Relaxed structures: Al0.5625Ga0.4375Sb/InP on InAs0.625P0.375(001)

Each layer is strained to the substrate's lattice, and an alloy is one quasirandom cell.

Bulk Al0.5625Ga0.4375Sb, strained in its (001) plane (9 Al, 7 Ga and 16 Sb atoms), relaxed in r2SCAN+rVV10:
32
Lattice="8.5008 0 0 0 8.5008 0 0 0 12.5314" pbc="T T T"
Ga 4.256 4.256 0.793
Al 8.496 4.256 0.788
Al 4.255 8.496 0.796
Al 8.496 8.496 0.793
Sb 2.132 4.26 2.347
Sb 6.376 -0.001 2.377
Sb 6.369 4.251 2.36
Sb 2.125 8.491 2.364
Al 2.129 2.133 3.92
Ga 6.373 2.134 3.923
Ga 2.128 6.367 3.919
Ga 6.372 6.367 3.921
Sb 4.26 2.133 5.486
Sb 8.492 2.135 5.482
Sb -0.001 6.366 5.469
Sb 4.251 6.368 5.472
Ga 4.256 4.256 7.037
Ga 8.495 4.256 7.037
Al 4.256 8.496 7.044
Al 8.496 8.497 7.043
Sb 2.127 0 8.611
Sb 2.125 4.251 8.587
Sb 6.375 4.259 8.6
Sb 6.374 8.491 8.624
Al 2.128 2.133 10.177
Al 6.374 2.131 10.181
Al 2.127 6.369 10.173
Ga 6.372 6.366 10.177
Sb 4.259 6.367 11.749
Sb 8.491 6.374 11.739
Sb 0 2.127 11.752
Sb 4.251 2.134 11.762

Bulk InP, strained in its (001) plane (InP), relaxed in r2SCAN+rVV10:
{"group": "I-4m2", "cell": {"a": 4.25, "c": 5.739}, "sites": [["In", "2a", 0, 0, 0], ["P", "2d", 0, 0.5, 0.75]]}

A superlattice of the two layers (13 Al, 11 Ga, 24 In, 24 P and 24 Sb atoms), relaxed in r2SCAN:
96
Lattice="8.5008 0 0 0 8.5008 0 0 0 36.0179" pbc="T T T"
Ga 4.254 4.253 0.832
Al 8.499 4.253 0.781
Al 4.253 8.498 0.797
Al 8.499 8.498 0.799
Sb 6.375 0.001 2.372
Sb 6.384 4.25 2.367
Sb 2.118 4.254 2.357
Sb 2.126 8.496 2.363
Al 2.127 2.128 3.92
Ga 6.373 2.129 3.918
Ga 2.127 6.371 3.91
Ga 6.373 6.371 3.914
Sb 4.26 2.131 5.482
Sb 8.491 2.132 5.481
Sb 0 6.371 5.465
Sb 4.25 6.371 5.466
Ga 4.256 4.258 7.029
Ga 8.494 4.258 7.029
Al 4.256 8.497 7.041
Al 8.495 8.497 7.043
Sb 2.128 0.001 8.606
Sb 2.125 4.25 8.58
Sb 6.375 4.256 8.593
Sb 6.373 8.491 8.621
Al 2.128 2.134 10.17
Al 6.373 2.131 10.175
Al 2.127 6.367 10.165
Ga 6.371 6.362 10.169
Sb 0.001 2.128 11.742
Sb 4.258 6.367 11.738
Sb 8.492 6.373 11.728
Sb 4.25 2.136 11.752
Ga 4.257 4.258 13.315
Al 8.497 4.256 13.308
Al 4.256 8.496 13.312
Al 8.496 8.495 13.309
Sb 6.376 0.001 14.89
Sb 2.132 4.257 14.868
Sb 6.371 4.25 14.883
Sb 2.125 8.491 14.874
Al 2.129 2.125 16.437
Ga 6.372 2.128 16.446
Ga 2.129 6.371 16.438
Ga 6.372 6.373 16.442
Sb 4.254 2.125 17.986
Sb 8.496 2.129 17.979
Sb 0 6.372 17.971
Sb 4.25 6.375 17.978
In 4.252 4.253 19.76
In 8.499 4.253 19.758
In 4.252 8.498 19.76
In 8.499 8.499 19.753
P 2.124 0 21.197
P 2.125 4.251 21.199
P 6.376 4.253 21.203
P 6.377 8.499 21.201
In 2.125 2.125 22.642
In 6.376 2.125 22.642
In 2.125 6.376 22.643
In 6.376 6.376 22.646
P 0 2.125 24.08
P 4.25 2.125 24.079
P 0.001 6.376 24.081
P 4.25 6.376 24.08
In 0 0.001 25.519
In 4.25 0.001 25.518
In 0 4.25 25.518
In 4.25 4.25 25.518
P 2.125 0 26.956
P 6.376 0 26.956
P 2.125 4.251 26.955
P 6.376 4.251 26.955
In 2.125 2.126 28.393
In 6.376 2.126 28.393
In 2.125 6.376 28.393
In 6.376 6.376 28.393
P 0.001 2.125 29.831
P 4.25 2.126 29.83
P 0 6.376 29.831
P 4.25 6.376 29.831
In 0.001 0 31.269
In 4.25 0 31.267
In 0.001 4.25 31.269
In 4.25 4.25 31.268
P 2.126 0 32.708
P 6.375 0.001 32.705
P 6.376 4.249 32.705
P 2.125 4.25 32.708
In 2.129 2.126 34.147
In 6.372 2.126 34.145
In 2.129 6.375 34.146
In 6.371 6.375 34.14
P -0.001 2.123 35.606
P 4.251 2.128 35.609
P 4.254 6.372 35.605
P 8.497 6.379 35.601
